Relaxed structures from a DFT study of interstitial Mg at the Lomer edge dislocation in Si (Fd-3m)

They can include metastable forms and reference structures, such as a clean host or a free molecule. Learned potentials proposed many of the starting structures, and made any amorphous part.

The defect in the dipole's cell (MgSi560), relaxed in r2SCAN:
561
Lattice="19.118 -19.3038 -1.9265 19.1181 19.3038 1.9234 0 0 15.3992" pbc="T T T"
Si 19.2 -17.245 -0.002
Si 21.217 -15.863 -0.002
Si 17.39 -15.838 -0.003
Si 15.901 -11.671 -0.001
Si 19.634 -11.733 -0.002
Si 23.473 -11.729 -0.003
Si 12.125 -11.561 -0.004
Si 25.454 -10.367 -0.002
Si 10.197 -10.29 -0.002
Si 14.05 -10.295 -0.002
Si 17.791 -10.31 -0.002
Si 21.558 -10.339 -0.003
Si 8.278 -6.469 -0.001
Si 12.12 -6.468 -0.001
Si 15.831 -6.306 -0.001
Si 19.54 -6.184 -0.002
Si 23.41 -6.154 -0.002
Si 31.302 -6.065 -0.002
Si 27.382 -6.049 -0.003
Si 10.199 -5.235 -0.001
Si 6.495 -5.02 -0.001
Si 13.903 -5.019 -0.001
Si 17.583 -4.81 -0.002
Si 21.407 -4.796 -0.002
Si 25.319 -4.741 -0.002
Si 33.349 -4.74 -0.002
Si 29.355 -4.61 -0.002
Si 9 -1.245 -0.001
Si 11.379 -1.245 -0.001
Si 28.273 -1.17 -0.003
Mg 25.677 -1.012 -0.002
Si 5.413 -0.762 0
Si 14.951 -0.763 -0.002
Si 1.542 -0.705 -0.001
Si 18.784 -0.702 -0.001
Si 35.903 -0.659 -0.003
Si 22.618 -0.564 -0.002
Si 31.93 -0.529 -0.003
Si 18.853 -18.589 1.923
Si 17.583 -14.481 1.922
Si 21.398 -14.492 1.923
Si 19.536 -13.101 1.922
Si 23.399 -13.132 1.922
Si 15.838 -12.978 1.929
Si 10.199 -9.009 1.923
Si 14.053 -9.009 1.922
Si 17.791 -8.974 1.923
Si 21.56 -8.945 1.921
Si 25.458 -8.933 1.923
Si 29.324 -8.933 1.925
Si 8.268 -7.743 1.924
Si 12.131 -7.744 1.923
Si 15.897 -7.62 1.923
Si 19.636 -7.552 1.922
Si 23.482 -7.561 1.921
Si 27.388 -7.489 1.926
Si 10.198 -3.99 1.924
Si 6.586 -3.719 1.925
Si 13.809 -3.719 1.924
Si 17.392 -3.454 1.924
Si 21.231 -3.414 1.911
Si 25.208 -3.322 1.917
Si 33.478 -3.341 1.924
Si 8.508 -2.476 1.925
Si 11.886 -2.475 1.924
Si 4.991 -2.095 1.925
Si 15.402 -2.092 1.922
Si 19.196 -2.039 1.92
Si 23.053 -1.962 1.897
Si 35.579 -2.017 1.921
Si 31.585 -1.899 1.926
Si 7.939 1.897 1.924
Si 12.441 1.898 1.925
Si 3.939 2.025 1.924
Si 16.433 2.031 1.927
Si 20.278 2.079 1.932
Si 34.521 2.103 1.918
Si 27.598 2.408 1.909
Si 31.023 2.513 1.942
Si 10.19 3.113 1.925
Si 6.044 3.345 1.924
Si 14.332 3.348 1.926
Si 18.268 3.452 1.928
Si 25.701 3.714 1.923
Si 32.944 3.748 1.933
Si 29.275 3.96 1.914
Si 8.262 7.484 1.924
Si 12.135 7.482 1.924
Si 16.041 7.57 1.925
Si 19.872 7.582 1.927
Si 23.617 7.627 1.923
Si 27.383 7.75 1.921
Si 10.2 8.925 1.924
Si 14.064 8.929 1.925
Si 17.952 8.969 1.925
Si 21.727 8.99 1.923
Si 25.46 9.014 1.923
Si 23.686 12.998 1.923
Si 16.12 13.139 1.924
Si 19.983 13.112 1.924
Si 18.12 14.5 1.924
Si 21.934 14.491 1.923
Si 29.416 -3.209 1.973
Si 27.258 -2.023 2.023
Si 23.994 2.21 1.983
Si 22.042 3.543 1.959
Si 19.202 -17.245 3.848
Si 21.219 -15.863 3.847
Si 17.395 -15.836 3.848
Si 19.634 -11.733 3.847
Si 23.473 -11.729 3.847
Si 12.124 -11.562 3.843
Si 25.453 -10.367 3.848
Si 10.199 -10.287 3.85
Si 14.049 -10.296 3.846
Si 17.792 -10.308 3.85
Si 21.558 -10.338 3.846
Si 8.279 -6.469 3.849
Si 12.12 -6.469 3.848
Si 15.83 -6.308 3.849
Si 19.544 -6.178 3.843
Si 23.41 -6.152 3.841
Si 10.199 -5.235 3.849
Si 6.496 -5.019 3.85
Si 13.903 -5.02 3.849
Si 17.582 -4.812 3.848
Si 21.409 -4.785 3.841
Si 33.35 -4.742 3.85
Si 9.006 -1.242 3.849
Si 11.387 -1.243 3.849
Si 5.414 -0.762 3.849
Si 14.977 -0.761 3.849
Si 1.544 -0.705 3.849
Si 18.848 -0.701 3.849
Si 35.909 -0.663 3.846
Si 22.725 -0.646 3.849
Si 26.687 -0.548 3.832
Si 31.974 -0.545 3.849
Si 7.548 0.547 3.849
Si 12.841 0.548 3.849
Si 3.607 0.671 3.849
Si 16.781 0.675 3.848
Si 20.653 0.725 3.847
Si 24.525 0.792 3.831
Si 34.104 0.772 3.846
Si 30.521 1.248 3.846
Si 10.194 4.573 3.85
Si 6.171 4.743 3.849
Si 25.618 5.027 3.843
Si 29.3 5.225 3.834
Si 8.233 6.037 3.849
Si 23.684 6.314 3.847
Si 31.225 6.462 3.84
Si 21.729 10.325 3.848
Si 25.462 10.298 3.848
Si 19.885 11.746 3.849
Si 23.619 11.686 3.848
Si 22.123 15.848 3.848
Si 18.3 15.872 3.848
Si 20.314 17.255 3.848
Si 15.903 -11.668 3.852
Si 31.319 -6.084 3.874
Si 27.375 -6.044 3.852
Si 25.311 -4.73 3.856
Si 29.379 -4.648 3.884
Si 28.14 1.24 3.855
Si 14.215 4.744 3.851
Si 18.104 4.819 3.854
Si 21.89 4.868 3.879
Si 33.03 5.042 3.856
Si 12.155 6.036 3.85
Si 16.106 6.172 3.852
Si 19.95 6.233 3.865
Si 27.394 6.482 3.85
Si 14.072 10.359 3.851
Si 17.959 10.356 3.851
Si 16.043 11.739 3.85
Si 12.151 11.803 3.856
Si 18.853 -18.589 5.773
Si 17.585 -14.479 5.773
Si 21.398 -14.492 5.772
Si 19.537 -13.099 5.773
Si 23.398 -13.132 5.772
Si 15.833 -12.985 5.774
Si 10.201 -9.006 5.774
Si 14.05 -9.012 5.773
Si 17.795 -8.969 5.772
Si 21.56 -8.944 5.77
Si 25.454 -8.934 5.774
Si 29.321 -8.931 5.774
Si 8.268 -7.742 5.774
Si 12.132 -7.742 5.774
Si 15.895 -7.623 5.773
Si 23.48 -7.558 5.77
Si 19.639 -7.546 5.77
Si 27.38 -7.487 5.776
Si 10.198 -3.99 5.774
Si 6.588 -3.718 5.774
Si 13.809 -3.719 5.774
Si 17.393 -3.455 5.772
Si 21.223 -3.424 5.772
Si 25.172 -3.33 5.776
Si 33.472 -3.342 5.773
Si 29.335 -3.128 5.767
Si 8.51 -2.475 5.774
Si 11.887 -2.476 5.774
Si 4.991 -2.095 5.774
Si 15.405 -2.094 5.773
Si 19.201 -2.046 5.772
Si 23.063 -2.009 5.77
Si 35.575 -2.017 5.771
Si 27.072 -1.896 5.767
Si 31.578 -1.895 5.772
Si 7.941 1.897 5.774
Si 12.45 1.897 5.774
Si 3.941 2.025 5.774
Si 16.452 2.026 5.774
Si 20.311 2.063 5.775
Si 24.108 2.11 5.77
Si 34.527 2.105 5.772
Si 27.626 2.477 5.773
Si 31.008 2.483 5.772
Si 10.194 3.111 5.774
Si 6.046 3.345 5.774
Si 14.344 3.344 5.774
Si 18.292 3.442 5.773
Si 22.115 3.475 5.775
Si 25.708 3.729 5.77
Si 32.931 3.729 5.773
Si 29.314 3.993 5.769
Si 8.261 7.484 5.775
Si 12.135 7.482 5.776
Si 16.041 7.571 5.777
Si 19.869 7.588 5.786
Si 23.62 7.628 5.772
Si 27.386 7.754 5.775
Si 10.199 8.923 5.776
Si 14.064 8.929 5.778
Si 17.949 8.973 5.78
Si 21.729 8.99 5.774
Si 25.461 9.017 5.774
Si 23.687 12.999 5.773
Si 16.121 13.141 5.774
Si 19.984 13.113 5.774
Si 18.121 14.501 5.773
Si 21.935 14.492 5.773
Si 19.202 -17.245 7.698
Si 21.219 -15.863 7.697
Si 17.395 -15.836 7.697
Si 15.905 -11.667 7.695
Si 19.635 -11.73 7.698
Si 23.471 -11.731 7.697
Si 12.124 -11.562 7.704
Si 25.451 -10.37 7.697
Si 10.2 -10.287 7.698
Si 14.049 -10.296 7.701
Si 17.794 -10.305 7.696
Si 21.559 -10.335 7.697
Si 8.278 -6.469 7.7
Si 12.12 -6.468 7.699
Si 15.83 -6.308 7.698
Si 19.539 -6.184 7.698
Si 23.404 -6.158 7.697
Si 27.361 -6.034 7.697
Si 31.289 -6.045 7.697
Si 10.199 -5.235 7.699
Si 6.496 -5.019 7.699
Si 13.903 -5.02 7.699
Si 17.582 -4.812 7.697
Si 21.403 -4.796 7.698
Si 25.299 -4.737 7.697
Si 33.344 -4.739 7.698
Si 29.327 -4.576 7.697
Si 9.007 -1.241 7.699
Si 11.389 -1.243 7.699
Si 5.414 -0.762 7.699
Si 14.98 -0.762 7.698
Si 1.544 -0.705 7.699
Si 18.853 -0.703 7.698
Si 22.731 -0.656 7.698
Si 35.909 -0.663 7.697
Si 26.677 -0.543 7.697
Si 31.968 -0.543 7.697
Si 7.548 0.547 7.699
Si 12.845 0.547 7.699
Si 3.607 0.671 7.699
Si 16.787 0.673 7.698
Si 20.662 0.718 7.698
Si 24.538 0.777 7.698
Si 34.102 0.771 7.696
Si 28.131 1.247 7.697
Si 30.513 1.249 7.698
Si 10.196 4.572 7.699
Si 6.172 4.743 7.699
Si 14.221 4.741 7.699
Si 18.117 4.81 7.697
Si 21.929 4.828 7.698
Si 25.614 5.028 7.697
Si 33.023 5.03 7.697
Si 29.315 5.237 7.697
Si 8.234 6.035 7.699
Si 12.158 6.033 7.699
Si 16.116 6.164 7.697
Si 19.975 6.206 7.698
Si 23.687 6.316 7.698
Si 27.397 6.477 7.698
Si 31.235 6.473 7.697
Si 21.731 10.326 7.698
Si 25.462 10.301 7.698
Si 14.076 10.352 7.709
Si 17.954 10.364 7.699
Si 16.039 11.742 7.7
Si 19.886 11.746 7.699
Si 23.619 11.688 7.698
Si 12.157 11.791 7.715
Si 22.122 15.848 7.698
Si 18.298 15.872 7.698
Si 20.313 17.255 7.698
Si 18.853 -18.589 9.623
Si 17.584 -14.48 9.623
Si 21.397 -14.492 9.623
Si 19.536 -13.1 9.622
Si 23.398 -13.133 9.622
Si 15.838 -12.977 9.618
Si 10.199 -9.009 9.625
Si 14.053 -9.009 9.624
Si 17.793 -8.972 9.624
Si 21.56 -8.944 9.624
Si 25.454 -8.934 9.62
Si 29.321 -8.932 9.62
Si 8.268 -7.744 9.624
Si 12.13 -7.744 9.624
Si 15.897 -7.62 9.624
Si 23.48 -7.558 9.624
Si 19.638 -7.548 9.625
Si 27.381 -7.487 9.618
Si 10.198 -3.99 9.624
Si 6.588 -3.718 9.624
Si 13.81 -3.719 9.623
Si 17.393 -3.455 9.622
Si 21.223 -3.424 9.623
Si 25.172 -3.33 9.618
Si 33.472 -3.342 9.622
Si 29.335 -3.128 9.627
Si 8.51 -2.474 9.623
Si 11.887 -2.475 9.624
Si 4.99 -2.095 9.624
Si 15.405 -2.094 9.623
Si 19.201 -2.046 9.624
Si 23.063 -2.008 9.625
Si 35.575 -2.017 9.622
Si 27.072 -1.896 9.627
Si 31.578 -1.895 9.622
Si 7.941 1.897 9.624
Si 12.45 1.897 9.623
Si 3.941 2.025 9.624
Si 16.452 2.026 9.622
Si 20.311 2.063 9.621
Si 24.108 2.11 9.626
Si 34.527 2.105 9.621
Si 27.626 2.477 9.621
Si 31.008 2.483 9.623
Si 10.194 3.111 9.623
Si 6.046 3.345 9.623
Si 14.344 3.344 9.623
Si 18.292 3.442 9.623
Si 22.115 3.475 9.622
Si 25.708 3.729 9.625
Si 32.931 3.729 9.621
Si 29.314 3.993 9.625
Si 8.26 7.482 9.623
Si 12.135 7.48 9.623
Si 16.048 7.562 9.621
Si 19.87 7.587 9.611
Si 23.621 7.628 9.624
Si 27.386 7.754 9.62
Si 10.197 8.922 9.623
Si 14.074 8.914 9.622
Si 17.951 8.971 9.617
Si 21.73 8.989 9.622
Si 25.462 9.017 9.621
Si 23.686 12.999 9.623
Si 16.117 13.141 9.624
Si 19.982 13.113 9.623
Si 18.118 14.501 9.623
Si 21.933 14.492 9.623
Si 19.2 -17.245 11.548
Si 21.217 -15.863 11.547
Si 17.391 -15.838 11.547
Si 15.901 -11.671 11.548
Si 19.634 -11.733 11.548
Si 23.473 -11.729 11.547
Si 25.453 -10.367 11.546
Si 10.197 -10.289 11.55
Si 14.05 -10.295 11.549
Si 17.79 -10.31 11.548
Si 21.558 -10.338 11.548
Si 8.278 -6.469 11.549
Si 12.12 -6.469 11.548
Si 15.831 -6.307 11.548
Si 31.32 -6.084 11.52
Si 27.375 -6.044 11.543
Si 10.199 -5.235 11.549
Si 6.496 -5.02 11.548
Si 13.903 -5.02 11.548
Si 17.583 -4.811 11.548
Si 25.311 -4.73 11.538
Si 33.351 -4.744 11.544
Si 29.379 -4.648 11.51
Si 9.006 -1.242 11.548
Si 11.387 -1.243 11.549
Si 5.414 -0.762 11.549
Si 14.977 -0.761 11.548
Si 1.544 -0.706 11.549
Si 18.849 -0.701 11.548
Si 35.909 -0.663 11.547
Si 22.725 -0.646 11.546
Si 31.974 -0.545 11.546
Si 7.548 0.547 11.549
Si 12.841 0.548 11.548
Si 3.607 0.671 11.549
Si 16.782 0.675 11.548
Si 20.652 0.726 11.549
Si 34.104 0.772 11.547
Si 28.14 1.241 11.539
Si 30.521 1.248 11.549
Si 10.193 4.572 11.548
Si 6.171 4.743 11.548
Si 14.215 4.743 11.547
Si 18.106 4.816 11.544
Si 21.89 4.868 11.517
Si 33.031 5.042 11.538
Si 8.232 6.036 11.548
Si 12.155 6.034 11.547
Si 16.109 6.167 11.548
Si 19.95 6.232 11.532
Si 23.684 6.313 11.549
Si 27.394 6.482 11.545
Si 14.077 10.35 11.537
Si 21.73 10.324 11.547
Si 25.462 10.298 11.548
Si 17.96 10.355 11.546
Si 16.043 11.736 11.546
Si 19.885 11.745 11.547
Si 23.619 11.685 11.547
Si 12.159 11.79 11.532
Si 22.122 15.848 11.548
Si 18.298 15.871 11.548
Si 20.313 17.255 11.548
Si 12.125 -11.561 11.551
Si 19.543 -6.179 11.552
Si 23.41 -6.152 11.553
Si 21.409 -4.786 11.554
Si 26.687 -0.548 11.563
Si 24.525 0.792 11.566
Si 25.618 5.027 11.552
Si 29.3 5.225 11.56
Si 31.225 6.463 11.554
Si 29.416 -3.21 13.421
Si 27.257 -2.023 13.371
Si 23.994 2.21 13.414
Si 22.042 3.543 13.437
Si 18.85 -18.589 13.473
Si 17.582 -14.481 13.472
Si 21.397 -14.492 13.472
Si 19.535 -13.101 13.472
Si 23.398 -13.132 13.472
Si 15.833 -12.983 13.473
Si 10.199 -9.008 13.474
Si 14.053 -9.008 13.473
Si 17.792 -8.974 13.473
Si 21.56 -8.946 13.473
Si 25.458 -8.933 13.472
Si 29.324 -8.933 13.47
Si 8.267 -7.744 13.474
Si 12.131 -7.743 13.473
Si 15.897 -7.62 13.473
Si 19.636 -7.552 13.473
Si 23.482 -7.561 13.473
Si 27.388 -7.489 13.469
Si 10.198 -3.99 13.473
Si 6.586 -3.72 13.473
Si 13.808 -3.719 13.472
Si 17.393 -3.454 13.472
Si 21.231 -3.414 13.484
Si 25.208 -3.322 13.477
Si 33.479 -3.342 13.471
Si 8.508 -2.477 13.472
Si 11.886 -2.475 13.474
Si 4.991 -2.095 13.474
Si 15.402 -2.092 13.474
Si 19.196 -2.038 13.476
Si 23.053 -1.962 13.498
Si 35.579 -2.018 13.473
Si 31.585 -1.899 13.468
Si 7.939 1.897 13.473
Si 12.441 1.898 13.472
Si 3.939 2.025 13.474
Si 16.433 2.03 13.47
Si 20.279 2.078 13.465
Si 34.521 2.104 13.474
Si 27.598 2.409 13.485
Si 31.023 2.513 13.453
Si 10.19 3.112 13.473
Si 6.044 3.345 13.473
Si 14.332 3.347 13.472
Si 18.269 3.45 13.47
Si 25.701 3.714 13.472
Si 32.944 3.748 13.46
Si 29.275 3.96 13.481
Si 8.261 7.484 13.473
Si 12.135 7.481 13.472
Si 16.041 7.57 13.472
Si 19.872 7.581 13.47
Si 23.617 7.627 13.473
Si 27.383 7.75 13.474
Si 10.199 8.923 13.471
Si 14.064 8.928 13.47
Si 17.952 8.968 13.472
Si 21.727 8.989 13.472
Si 25.46 9.014 13.473
Si 23.686 12.997 13.472
Si 16.123 13.138 13.472
Si 19.984 13.112 13.473
Si 18.121 14.5 13.473
Si 21.935 14.492 13.473
Si 7.546 0.547 15.399
Si 12.826 0.549 15.398
Si 3.605 0.671 15.399
Si 16.744 0.679 15.398
Si 20.559 0.737 15.398
Si 34.086 0.765 15.396
Si 24.261 1.053 15.398
Si 28.166 1.168 15.396
Si 30.549 1.327 15.397
Si 10.193 4.573 15.398
Si 6.171 4.743 15.398
Si 14.214 4.744 15.398
Si 18.105 4.818 15.398
Si 21.902 4.854 15.398
Si 25.611 5.019 15.397
Si 33.024 5.034 15.397
Si 29.303 5.222 15.397
Si 8.233 6.037 15.398
Si 12.155 6.036 15.398
Si 16.106 6.171 15.398
Si 19.958 6.222 15.398
Si 23.683 6.313 15.398
Si 27.391 6.472 15.397
Si 31.225 6.462 15.397
Si 21.729 10.325 15.397
Si 25.461 10.298 15.397
Si 14.072 10.359 15.397
Si 17.958 10.355 15.398
Si 16.043 11.738 15.398
Si 19.884 11.746 15.398
Si 23.618 11.686 15.397
Si 12.151 11.803 15.392
Si 22.123 15.847 15.398
Si 18.3 15.871 15.398
Si 20.315 17.254 15.398
